Relaxed structures: amorphous Si57Y30B13 oxide

A learned potential made each cell by melting and quenching, and DFT then relaxed it at 0 K.

A cell of the glass, with its volume free (B5O66Si21Y11), relaxed in r2SCAN+rVV10:
103
Lattice="11.2652 0 0 0 11.2652 0 0 0 11.2652" pbc="T T T"
Y 8.559 7.803 0.095
Y 10.271 2.114 0.339
O 10.178 4.447 0.423
O 1.363 2.636 0.681
O 4.43 0.097 0.756
B 2.04 3.799 0.797
O 3.43 3.834 0.766
B 4.168 4.996 0.766
O 7.613 5.814 0.758
O 1.693 10.416 0.828
O 1.463 5.054 0.936
Si 11.217 5.575 0.883
O 6.173 7.899 1.04
B 8.675 10.947 1.003
O 7.721 9.961 1.076
Si 6.28 6.354 1.509
O 8.406 2.803 1.605
O 5.103 5.221 1.766
O 6.01 1.555 2.146
O 9.369 0.13 2.179
O 9.115 7.954 2.243
Si 1.726 9.7 2.245
Si 4.819 0.47 2.262
O 0.549 8.557 2.327
O 10.793 6.074 2.39
Y 8.645 5.004 2.626
Si 7.287 2.367 2.667
O 3.177 9.064 2.68
Si 10.588 7.678 2.838
O 5.279 10.331 2.977
O 3.573 1.05 3.147
O 6.763 6.498 3.071
Y 6.962 8.785 3.115
O 1.389 10.821 3.42
O 6.917 3.753 3.452
B 4.183 9.416 3.649
Si 8.913 0.121 3.79
O 7.921 1.45 3.899
O 9.708 3.626 4.011
Si 2.611 0.247 4.223
O 0.737 4.055 4.249
O 3.273 5.048 4.197
O 8.18 10.064 4.226
O 4.96 8.373 4.26
O 10.479 7.609 4.424
Y 5.348 5.383 4.469
B 10.858 3.466 4.687
O 10.129 0.441 4.843
O 3.557 10.274 4.784
Si 1.936 4.868 5.032
O 8.084 5.639 5.033
O 1.998 1.276 5.308
Y 7.968 3.347 5.513
O 1.323 6.316 5.497
Si 0.02 7.235 5.768
O 10.769 2.719 5.9
O 5.844 3.564 5.862
Si 10.019 1.285 6.22
O 2.185 3.888 6.317
O 0.323 8.668 6.437
Y 4.435 8.831 6.44
Si 2.351 2.299 6.536
Si 8.623 6.06 6.489
O 5.006 6.408 6.455
O 10.224 6.351 6.625
O 8.492 1.564 6.686
O 3.913 2.029 6.791
Si 5.179 2.935 7.189
O 7.842 7.348 7.159
O 8.461 4.664 7.347
O 5.231 10.532 7.423
O 2.674 8.476 7.479
O 10.49 0.612 7.64
O 1.478 1.911 7.83
Si 1.212 8.985 7.77
O 6.063 1.82 8.011
Si 4.883 5.796 7.953
O 4.848 4.184 8.141
O 1.329 10.55 8.135
Si 0.648 0.688 8.477
Si 5.238 0.401 8.558
O 3.543 6.319 8.665
O 6.131 6.348 8.848
Si 7.461 7.258 8.754
Y 8.276 0.979 8.927
O 0.308 8.287 8.964
Y 9.751 4.659 9.182
O 0.418 5.567 9.247
O 3.874 0.677 9.347
O 8.701 6.526 9.528
O 6.442 0.032 9.637
O 7.332 8.605 9.647
O 9.305 2.631 9.721
Si 0.643 7.006 9.886
O 0.452 0.957 10.032
Si 3.564 7.09 10.09
O 4.345 8.465 10.08
O 2.052 7.305 10.585
Y 2.532 0.796 11.05
Y 5.71 9.737 10.997
O 9.037 0.264 11.094
O 4.186 5.963 11.1
O 10.9 6.962 11.258

A cell of the glass, with its volume free (B5O66Si21Y11), relaxed in r2SCAN+rVV10:
103
Lattice="11.1228 0 0 0 11.1228 0 0 0 11.1228" pbc="T T T"
O 1.02 1.225 0.046
Si 5.461 8.469 0.159
O 10.04 0.182 0.282
O 8.898 5.421 0.672
Si 4.513 0.062 0.765
O 10.221 2.54 0.826
O 4.287 9.537 0.796
Si 10.81 9.988 0.836
Si 3.302 6.444 0.866
O 6.246 4.995 1.011
O 3.035 0.719 1.18
Si 4.976 3.937 1.229
O 3.68 4.93 1.196
B 1.536 0.745 1.32
O 6.54 8.114 1.26
Si 7.723 4.768 1.534
O 1.071 10.481 1.62
O 9.873 9.063 1.694
O 5.671 0.367 1.803
O 7.977 3.164 1.846
O 2.981 7.298 2.145
Si 9.498 2.562 2.284
Y 8.346 7.801 2.28
O 1.038 1.589 2.413
O 5.22 3.2 2.62
Y 2.549 9.219 2.741
O 8.018 5.521 2.992
O 9.091 1.251 3.102
Y 6.6 1.712 3.138
O 10.069 3.803 3.232
O 10.354 6.426 3.635
Si 9.38 5.147 3.847
Si 1.469 1.558 3.947
O 0.884 8.557 3.853
O 2.3 0.127 4.129
O 2.642 2.676 4.129
O 3.667 4.814 4.348
O 8.146 8.379 4.285
Si 0.179 7.388 4.61
B 2.771 3.879 4.713
O 6.779 0.337 4.893
O 3.571 9.225 4.919
O 7.798 2.702 5.005
O 6.249 4.789 4.97
O 4.973 7.041 5.046
O 0.31 1.67 5.096
Y 9.028 0.874 5.343
Si 4.826 5.45 5.285
O 1.243 6.36 5.324
O 8.864 5.03 5.386
Si 3.018 10.679 5.468
Si 7.516 4.106 5.689
O 1.891 4.098 5.793
O 10.276 7.879 5.8
Si 8.693 8.535 5.762
O 4.305 0.434 5.85
Si 4.573 8.32 5.935
B 1.052 5.203 6.005
Si 5.843 11.022 6.112
O 5.802 9.364 6.222
O 8.786 10.068 6.312
O 1.931 10.535 6.613
O 4.397 5.072 6.778
O 0.044 4.917 6.851
O 8.053 7.719 7.009
Y 0.462 2.677 7.094
O 7.241 3.975 7.27
O 3.844 7.96 7.284
O 9.631 1.723 7.414
O 6.309 0.354 7.572
Y 10.037 6.745 7.844
O 1.854 1.477 8.221
Si 1.706 10.979 8.172
Si 4.371 4.631 8.322
Y 7.561 9.563 8.381
O 4.346 3.031 8.524
O 0.844 8.009 8.458
O 0.15 10.59 8.498
B 9.385 1.306 8.744
Si 7.258 4.659 8.764
O 2.984 5.411 8.857
O 8.566 5.57 8.912
O 5.752 5.254 8.986
O 9.504 8.665 9.043
O 8.337 0.558 9.131
Y 2.989 8.099 9.171
Si 11.035 9.126 9.195
O 2.701 10.228 9.157
Y 6.205 1.747 9.328
O 0.151 5.512 9.38
O 10.307 1.922 9.659
O 7.624 3.419 9.764
O 6.005 8.948 9.848
Si 1.664 5.222 9.882
Y 2.963 2.036 10.203
Y 9.802 4.156 10.32
O 4.782 0.514 10.361
O 1.608 3.721 10.376
O 0.375 9.143 10.74
O 2.012 6.431 10.943
B 10.692 1.387 11.045
O 4.375 7.223 10.973
O 4.849 2.962 11.088

A cell of the glass, with its volume free (B5O66Si21Y11), relaxed in r2SCAN+rVV10:
103
Lattice="11.0386 0 0 0 11.0386 0 0 0 11.0386" pbc="T T T"
Y 10.834 6.168 0.054
O 5.688 6.286 0.143
Y 6.223 2.348 0.173
O 4.875 4.024 0.182
O 10.505 10.78 0.194
Si 3.957 0.023 0.392
Si 6.838 10.128 0.384
O 7.973 0.285 0.516
Si 7.879 5.026 0.736
O 8.305 6.629 0.666
O 5.531 10.983 0.81
Y 1.628 9.287 0.974
O 9.473 4.568 1.074
O 3.323 7.747 1.102
Si 9.437 0.474 1.211
O 9.807 2.038 1.247
O 0.763 4.028 1.453
O 7.15 8.97 1.46
B 2.134 3.97 1.723
O 6.992 4.178 1.721
O 0.959 7.004 1.678
O 3.026 10.996 1.698
O 2.85 5.191 1.823
Si 10.322 3.432 1.899
Si 8.107 7.74 1.866
O 2.897 2.926 1.963
O 9.619 8.308 2.018
Si 2.494 6.767 2.073
O 5.542 2.022 2.255
Y 4.857 4.144 2.647
O 9.425 10.823 2.681
O 0.723 9.661 2.854
Si 10.224 9.401 3.088
O 7.571 7.02 3.173
Y 2.934 1.321 3.406
O 0.855 1.846 3.451
O 9.999 3.517 3.485
B 5.918 1.775 3.583
O 2.74 7.12 3.632
O 7.093 1.244 3.906
O 5.382 5.735 3.897
O 5.464 8.377 4.006
Si 6.297 6.98 4.225
O 4.886 2.257 4.424
Si 10.891 2.532 4.475
O 9.6 9.074 4.549
B 5.464 9.523 4.745
O 4.234 10.261 4.717
O 2.843 3.845 4.753
Si 2.046 7.123 5.063
Y 8.351 0.104 5.154
B 1.699 4.318 5.196
O 0.795 8.112 5.201
O 10.137 1.485 5.424
O 1.335 5.664 5.364
O 6.488 9.923 5.512
O 2.522 0.986 5.626
O 0.603 3.517 5.617
O 6.917 6.934 5.71
Si 10.452 8.512 6.01
Si 3.615 10.911 6.094
O 3.135 7.325 6.249
O 9.513 7.12 6.285
Y 3.934 2.778 6.574
O 10.406 10.003 6.63
Si 7.946 7.252 6.908
O 2.685 9.796 6.854
Y 0.572 0.697 7.002
O 7.598 1.023 6.96
O 4.7 0.513 7.056
O 5.798 3.131 7.433
Si 3.363 8.419 7.418
Y 0.309 5.577 7.514
O 2.503 4.562 7.644
O 7.864 8.698 7.551
O 0.28 7.826 7.685
Si 7.09 2.269 7.88
O 4.856 8.564 7.947
Y 6.443 10.299 7.887
O 8.311 3.39 7.999
O 7.691 6.032 7.987
O 2.461 1.729 8.208
O 10.506 1.291 8.819
Si 8.341 4.791 8.789
O 2.527 8.083 8.797
Si 0.944 8.566 8.952
O 0.861 10.206 9.001
O 9.869 5.245 9.106
Si 2.628 4.865 9.224
O 6.753 1.484 9.284
O 1.306 5.744 9.548
O 3.982 5.677 9.701
Si 2.607 1.96 9.784
Si 0.192 0.407 9.898
O 6.467 9.437 10.035
O 2.49 3.532 10.134
O 7.616 4.465 10.247
Y 4.623 7.972 10.194
O 0.381 8.18 10.4
O 3.984 1.42 10.545
O 3.453 9.84 10.535
O 1.454 1.145 10.614
B 4.913 5.277 10.743

A cell of the glass, with its volume free (B4O66Si21Y12), relaxed in r2SCAN+rVV10:
103
Lattice="11.3031 0 0 0 11.3031 0 0 0 11.3031" pbc="T T T"
Si 0.394 9.556 0.105
B 6.84 2.211 0.154
Si 2.994 10.972 0.295
Y 4.805 5.757 0.405
O 1.363 10.845 0.368
O 5.595 8 0.7
O 9.205 6.386 1.032
Y 2.217 2.798 1.224
O 6.488 1.792 1.396
O 10.839 9.236 1.417
O 3.724 10.747 1.737
Y 11.037 5.109 1.952
B 5.379 8.21 2.001
O 11.29 2.855 2.125
O 4.549 4.406 2.122
O 6.828 5.531 2.107
O 8.523 9.955 2.423
O 10.566 0.302 2.546
O 8.744 2.245 2.497
Si 8.325 6.115 2.464
O 4.43 7.386 2.646
Si 10.153 10.041 2.648
O 6.106 9.138 2.721
Si 10.254 1.859 2.857
Si 7.182 2.028 2.873
Si 5.785 4.662 3.095
O 2.541 1.329 3.191
O 1.919 4.233 3.18
O 9.307 5.104 3.177
O 0.812 6.581 3.241
O 8.079 7.492 3.245
Si 3.05 11.069 3.203
Si 7.588 9.035 3.402
O 1.885 10.01 3.459
O 6.57 3.36 3.589
O 6.937 0.814 3.843
O 10.505 9.25 4.001
Si 1.682 5.526 4.101
Si 4.435 6.936 4.238
O 5.417 5.659 4.354
O 4.184 10.772 4.365
O 10.52 2.096 4.467
Y 1.116 8.462 4.628
O 2.901 6.497 4.659
Y 1.549 2.541 4.832
O 7.691 9.414 4.959
O 4.841 8.22 5.116
O 0.81 4.883 5.367
Si 4.346 9.714 5.578
O 9.668 11.201 5.697
Y 7.446 0.209 5.767
O 10.808 7.073 5.795
Si 10.159 1.416 5.978
O 3.009 3.157 6.156
Y 9.664 8.987 6.172
O 2.903 9.414 6.253
O 0.34 1.682 6.587
Si 11.283 5.759 6.566
O 5.395 10.378 6.611
O 8.854 2.064 6.68
O 0.517 9.247 6.706
O 9.941 4.997 7.179
B 3.046 3.555 7.436
Si 1.856 9.509 7.555
O 6.831 0.693 7.799
O 0.947 5.86 7.825
O 3.897 4.439 8.052
O 9.005 9.496 8.122
Si 5.47 11.14 8.137
O 4.299 0.885 8.348
O 1.872 10.838 8.397
O 2.179 3.037 8.451
O 2.378 8.339 8.594
O 10.116 0.551 8.687
Y 0.866 1.304 8.738
Si 9.609 4.839 8.737
Y 8.298 1.749 8.894
O 8.056 4.219 8.853
O 5.751 10.005 9.222
Si 9.528 10.433 9.308
O 10.452 3.592 9.421
Y 2.28 5.284 9.373
Y 4.267 2.575 9.669
O 9.622 6.178 9.669
O 10.775 9.802 10.131
O 5.604 4.301 10.174
Si 7.171 4.433 10.226
Si 2.735 8.365 10.183
O 6.328 1.676 10.334
O 8.368 11.103 10.252
O 3.437 6.93 10.431
B 0.071 3.539 10.521
O 7.29 5.966 10.718
O 3.507 9.715 10.689
O 0.664 2.364 10.775
Si 8.668 6.858 10.83
O 8.334 8.38 10.761
Y 6.758 9.807 11.022
O 3.176 4.123 11.086
O 1.35 8.285 11.065
O 3.261 1.214 11.196
O 7.777 3.281 11.246
O 0.416 4.696 11.165

A cell of the glass, with its volume free (B5O66Si21Y11), relaxed in r2SCAN+rVV10:
103
Lattice="11.2244 0 0 0 11.2244 0 0 0 11.2244" pbc="T T T"
O 9.394 8.316 0.011
O 0.753 8.177 0.055
Si 7.104 1.86 0.219
O 9.63 10.819 0.213
O 10.474 5.916 0.311
Y 2.921 1.209 0.645
Y 10.484 1.365 0.722
Y 7.384 7.5 0.694
O 3.262 8.064 0.816
Si 4.345 9.254 0.824
O 6.907 0.523 1.061
O 6.836 3.202 1.216
O 3.823 10.648 1.338
O 2.178 3.183 1.631
O 10.065 3.516 1.599
O 5.575 8.562 1.721
O 1.044 0.386 1.864
Y 0.677 4.837 1.918
O 8.085 5.839 1.925
O 4.407 2.848 2.04
B 3.246 3.567 2.401
O 1.213 6.802 2.432
O 9.13 1.599 2.538
B 9.265 2.951 2.608
Si 5.935 3.108 2.608
B 6.222 9.025 2.911
O 7.556 8.735 2.967
Y 7.438 0.22 3.147
O 1.917 9.339 3.247
Si 1.385 10.897 3.25
O 3.243 4.517 3.348
O 6.105 4.648 3.262
Si 7.727 5.148 3.329
O 8.575 3.768 3.48
O 6.352 1.954 3.598
Si 1.664 7.723 3.604
O 5.571 9.855 3.747
O 2.728 0.426 3.892
O 0.252 4.089 3.906
O 3.109 7.386 4.342
O 0.274 10.93 4.419
O 7.887 6.091 4.625
O 8.961 10.646 4.62
O 0.394 7.759 4.695
O 10.191 1.915 4.889
Y 4.269 5.542 4.942
Y 8.795 8.296 5.037
Y 3.67 9.627 4.969
Si 0.105 3.073 5.105
Si 10.181 0.325 5.179
Si 2.743 1.276 5.329
O 4.117 2.143 5.312
O 1.492 2.255 5.401
O 5.792 4.022 5.969
O 7.125 8.747 6.064
Si 0.689 8.055 6.286
O 2.947 0.11 6.393
Si 4.73 2.982 6.542
O 10.933 3.796 6.506
O 5.556 6.704 6.499
O 2.045 8.837 6.452
Y 7.419 5.316 6.724
O 10.589 8.968 6.713
O 10.225 0.236 6.803
O 4.609 9.219 6.846
O 3.495 4.098 6.881
O 9.1 6.72 6.997
Si 5.888 8.25 6.954
O 0.521 6.646 7.082
O 8.426 3.553 7.496
O 5.079 2.116 7.842
Si 9.98 3.594 7.8
Si 10.601 10.247 7.814
B 2.67 4 7.983
Si 10.371 6.452 7.954
O 2.077 2.8 8.288
Y 2.818 10.018 8.265
O 6.334 8.351 8.533
O 0.758 10.452 8.54
O 10.235 4.984 8.665
O 10.68 2.493 8.807
O 2.573 5.089 8.8
O 5.991 11.029 8.796
O 9.397 9.95 8.885
Si 5.14 1.164 9.17
O 10.584 7.395 9.241
O 2.667 8.222 9.436
Si 0.936 2.617 9.452
Si 6.174 9.599 9.531
O 3.688 0.702 9.705
B 1.916 5.059 10.007
O 5.918 2.008 10.312
O 1.085 4.019 10.338
Si 9.064 9.759 10.449
O 7.461 6.055 10.467
O 4.948 9.333 10.537
O 7.443 9.543 10.543
O 1.1 1.503 10.582
Si 2.241 7.669 10.845
O 8.554 2.275 10.852
O 2.111 6.009 10.95
Si 10.667 7.349 10.856
Y 8.686 4.563 11.206
